Computed properties of Zr3Bi2Sb (Cmcm)

Zr3Bi2Sb was derived from Hf3Bi2Sb (Cmcm; itself a constructed crystal) by replacing Hf by Zr.

Method
We optimised the atoms and lattice with plane-wave r2SCAN in our DFT code, keeping the symmetry. We then ran the hybrid HSE06 (our DFT code) on the result. For comparison we relaxed it with PBEsol (our DFT code) and the machine-learned potential MACE-MPA-0.

Computing times, on virtual CPUs of a shared AMD EPYC server
Method | k-points | One run
r2SCAN (our DFT code) | 9×9×2 | 1.9 min on 1 CPU
r2SCAN (VASP) | 9×9×2 | not given
PBEsol (our DFT code) | 9×9×2 | 69 s on 1 CPU
r2SCAN+SOC (our DFT code) | 9×9×2 | 2.1 min on 4 CPUs
HSE06 (our DFT code) | 9×9×2 | 82 s on 12 CPUs
HSE12s (our DFT code) | 9×9×2 | 79 s on 12 CPUs
MACE-MPA-0 | n/a | under 1 s on 1 CPU
One run is the wall time to compute the 12-atom cell from scratch, at fixed geometry with those k-points, plus any analysis of its bands, orbitals and charges, which differs between methods.

HSE06 tends to make a metal's bands too wide and its moments too large, so a GGA is often nearer to measurement. The density of states is a broadened average over interpolated bands, and can be 20% or more from the value at the Fermi level itself.

Structure
{"space_group": "Cmcm (No. 63)", "abc_angstrom": [3.849, 10.72, 14.428], "angles": [90, 90, 90], "sites": [["Sb", "4c", 0, 0.1691, 0.25], ["Zr", "4c", 0, 0.1187, 0.75], ["Zr", "8f", 0, 0.5725, 0.1116], ["Bi", "8f", 0, 0.1414, 0.5498]]}

Properties
Formation energy (eV/atom): r2SCAN gives −0.608, PBEsol gives −0.584, MACE-MPA-0 gives −0.510
Volume per atom (Å³): r2SCAN gives 24.81, PBEsol gives 23.91, MACE-MPA-0 gives 24.81
Bulk modulus (GPa): PBEsol gives 99, MACE-MPA-0 gives 81
Density of states within 0.4 eV of E_F (states/eV per atom): r2SCAN gives 0.56, HSE06 gives 0.47, PBEsol gives 0.61
Shear modulus (GPa): PBEsol gives 60, MACE-MPA-0 gives 55
Debye temperature from elasticity (K): PBEsol gives 290, MACE-MPA-0 gives 279

It has no band gap in r2SCAN, and the states at the Fermi level are mainly Zr d. It has none in HSE06 or HSE12s either.

Stability
At 0 K, PBEsol finds no imaginary vibration at the zone centre.